Relaxed structures: I4/mmm WSi2(110) on Pmmn Cu3Al(100)

4 cells of WSi2(110) on 3 of Cu3Al(100), with [1-10] along [001]; the film is strained by −0.7% and −1.9% in the plane and +0.6% along its normal. The learned potential PET-MAD placed the film on the substrate, for up to three pairs of terminations. DFT then relaxed up to 6 Å on each side of the interface, with the rest of the substrate held and the rest of the film rigid, and the same atoms of each slab alone.

The interface (18 Al, 54 Cu, 48 Si and 24 W atoms), relaxed in r2SCAN+rVV10:
144
Lattice="4.4982 0 0 0 15.2882 0 0 0 38.4" pbc="T T F"
Al 3.758 2.546 7.191
Al 3.758 7.642 7.191
Al 3.758 12.738 7.191
Cu 1.508 1.272 7.283
Cu 1.505 3.82 7.283
Cu 3.753 5.094 7.283
Cu 1.508 6.368 7.283
Cu 1.505 8.916 7.283
Cu 3.753 10.19 7.283
Cu 1.508 11.464 7.283
Cu 1.505 14.012 7.283
Cu 3.753 15.286 7.283
Al 0.734 -0.001 9.347
Al 0.734 5.096 9.347
Al 0.734 10.192 9.347
Cu 2.978 1.283 9.357
Cu 0.72 2.546 9.36
Cu 2.976 3.812 9.355
Cu 2.978 6.379 9.357
Cu 0.72 7.642 9.36
Cu 2.976 8.908 9.355
Cu 2.978 11.475 9.357
Cu 0.72 12.738 9.36
Cu 2.976 14.004 9.355
Cu 3.748 -0.001 11.423
Cu 1.504 1.27 11.426
Al 3.743 2.549 11.428
Cu 1.504 3.824 11.426
Cu 3.748 5.095 11.423
Cu 1.504 6.366 11.426
Al 3.743 7.645 11.428
Cu 1.504 8.92 11.426
Cu 3.748 10.191 11.423
Cu 1.504 11.462 11.426
Al 3.743 12.741 11.428
Cu 1.504 14.016 11.426
Al 0.746 0.011 13.521
Cu 2.996 1.279 13.52
Cu 0.775 2.547 13.507
Cu 2.996 3.816 13.521
Al 0.746 5.084 13.521
Cu 2.991 6.369 13.5
Cu 0.749 7.643 13.507
Cu 2.968 8.905 13.503
Al 0.735 10.191 13.509
Cu 2.969 11.478 13.503
Cu 0.749 12.74 13.507
Cu 2.991 14.014 13.5
Cu 1.547 1.275 15.609
Al 3.808 2.547 15.6
Cu 1.547 3.819 15.609
Cu 3.758 5.112 15.598
Cu 1.526 6.371 15.576
Al 3.744 7.651 15.59
Cu 1.482 8.922 15.592
Cu 3.692 10.191 15.551
Cu 1.482 11.461 15.591
Al 3.744 12.732 15.59
Cu 1.526 14.012 15.576
Cu 3.758 15.271 15.598
Al 0.777 5.098 17.625
Al 0.664 10.191 17.609
Al 0.777 15.284 17.625
Cu 3.048 1.259 17.675
Cu 0.882 2.547 17.746
Cu 3.047 3.835 17.676
Cu 3.039 6.365 17.7
Cu 0.705 7.666 17.675
Cu 2.902 8.889 17.679
Cu 2.902 11.494 17.68
Cu 0.706 12.716 17.674
Cu 3.04 14.017 17.7
Si 3.702 0.007 19.808
Si 1.485 1.29 19.825
Si 1.485 3.804 19.825
Si 3.702 5.086 19.808
Si 3.722 7.631 19.761
Si 1.5 8.903 19.797
Si 1.5 11.478 19.797
Si 3.722 12.75 19.761
W 1.477 6.352 19.946
W 3.765 10.191 19.933
W 1.477 14.029 19.946
W 3.741 2.547 19.953
Si 1.471 0.003 22.131
Si 3.723 1.269 22.131
Si 3.723 3.824 22.131
Si 1.47 5.09 22.131
Si 1.476 7.643 22.122
Si 3.727 8.911 22.113
W 1.477 10.191 22.15
Si 3.727 11.47 22.113
Si 1.476 12.738 22.122
W 1.473 2.546 22.178
W 3.721 6.368 22.164
W 3.721 14.013 22.164
Si 1.481 1.273 24.415
W 3.731 2.546 24.429
Si 1.481 3.82 24.415
Si 3.73 5.097 24.411
W 1.481 6.37 24.425
Si 3.73 7.642 24.407
Si 1.482 8.919 24.405
W 3.732 10.191 24.42
Si 1.482 11.462 24.406
Si 3.73 12.739 24.407
W 1.481 14.011 24.424
Si 3.73 15.284 24.411
Si 3.734 1.278 26.692
W 1.484 2.546 26.691
Si 3.734 3.815 26.691
Si 1.485 5.1 26.692
W 3.733 6.368 26.691
Si 1.485 7.637 26.691
Si 3.734 8.922 26.692
W 1.484 10.19 26.691
Si 3.734 11.459 26.691
Si 1.485 12.744 26.692
W 3.733 14.013 26.691
Si 1.485 15.281 26.691
W 3.732 2.548 28.905
W 1.483 6.37 28.905
W 3.732 10.192 28.905
W 1.483 14.014 28.905
Si 3.731 0.001 28.982
Si 1.484 1.271 28.983
Si 1.482 3.824 28.982
Si 3.733 5.093 28.983
Si 3.731 7.646 28.982
Si 1.484 8.915 28.983
Si 1.482 11.468 28.982
Si 3.733 12.737 28.983
W 1.487 2.547 31.121
W 3.736 6.369 31.121
W 1.487 10.191 31.121
W 3.736 14.013 31.121
Si 3.734 1.309 31.297
Si 3.735 3.788 31.29
Si 1.485 5.131 31.297
Si 1.486 7.61 31.29
Si 3.734 8.953 31.297
Si 3.735 11.432 31.29
Si 1.485 12.775 31.297
Si 1.486 15.254 31.29

The strained slab of I4/mmm WSi2(110) alone (48 Si and 24 W atoms), relaxed in r2SCAN+rVV10:
72
Lattice="4.4982 0 0 0 15.2882 0 0 0 25.6" pbc="T T F"
Si 1.494 1.323 7.035
Si 1.494 3.768 7.035
Si 3.743 5.145 7.035
Si 3.743 7.59 7.035
Si 1.494 8.967 7.035
Si 1.494 11.412 7.035
Si 3.743 12.789 7.035
Si 3.743 15.234 7.035
W 3.743 2.545 7.21
W 1.494 6.367 7.21
W 3.743 10.189 7.21
W 1.494 14.011 7.21
Si 3.743 1.274 9.347
Si 3.743 3.815 9.347
Si 1.494 5.096 9.347
Si 1.494 7.637 9.347
Si 3.743 8.918 9.347
Si 3.743 11.46 9.347
Si 1.494 12.74 9.347
Si 1.494 15.282 9.347
W 1.494 2.545 9.405
W 3.743 6.367 9.405
W 1.494 10.189 9.405
W 3.743 14.011 9.405
Si 1.494 1.269 11.649
Si 1.494 3.819 11.65
Si 3.743 5.091 11.649
Si 3.743 7.641 11.65
Si 1.494 8.913 11.649
Si 1.494 11.463 11.65
Si 3.743 12.735 11.649
Si 3.743 15.285 11.65
W 3.743 2.544 11.66
W 1.494 6.366 11.66
W 3.743 10.188 11.66
W 1.494 14.01 11.66
Si 3.744 1.275 13.929
W 1.493 2.543 13.928
Si 3.743 3.812 13.927
Si 1.494 5.097 13.929
W 3.743 6.365 13.928
Si 1.494 7.634 13.927
Si 3.744 8.919 13.929
W 1.493 10.187 13.928
Si 3.743 11.456 13.927
Si 1.494 12.741 13.929
W 3.743 14.009 13.928
Si 1.494 15.278 13.927
W 3.742 2.545 16.142
W 1.493 6.367 16.142
W 3.742 10.189 16.142
W 1.493 14.011 16.142
Si 1.493 1.268 16.219
Si 1.492 3.82 16.219
Si 3.743 5.09 16.219
Si 3.741 7.642 16.219
Si 1.493 8.912 16.219
Si 1.492 11.464 16.219
Si 3.743 12.734 16.219
Si 3.741 15.287 16.219
W 1.496 2.543 18.358
W 3.745 6.365 18.358
W 1.496 10.187 18.358
W 3.745 14.009 18.358
Si 3.743 1.306 18.533
Si 3.744 3.785 18.526
Si 1.494 5.128 18.533
Si 1.495 7.607 18.526
Si 3.743 8.95 18.533
Si 3.744 11.429 18.526
Si 1.494 12.772 18.533
Si 1.495 15.251 18.526
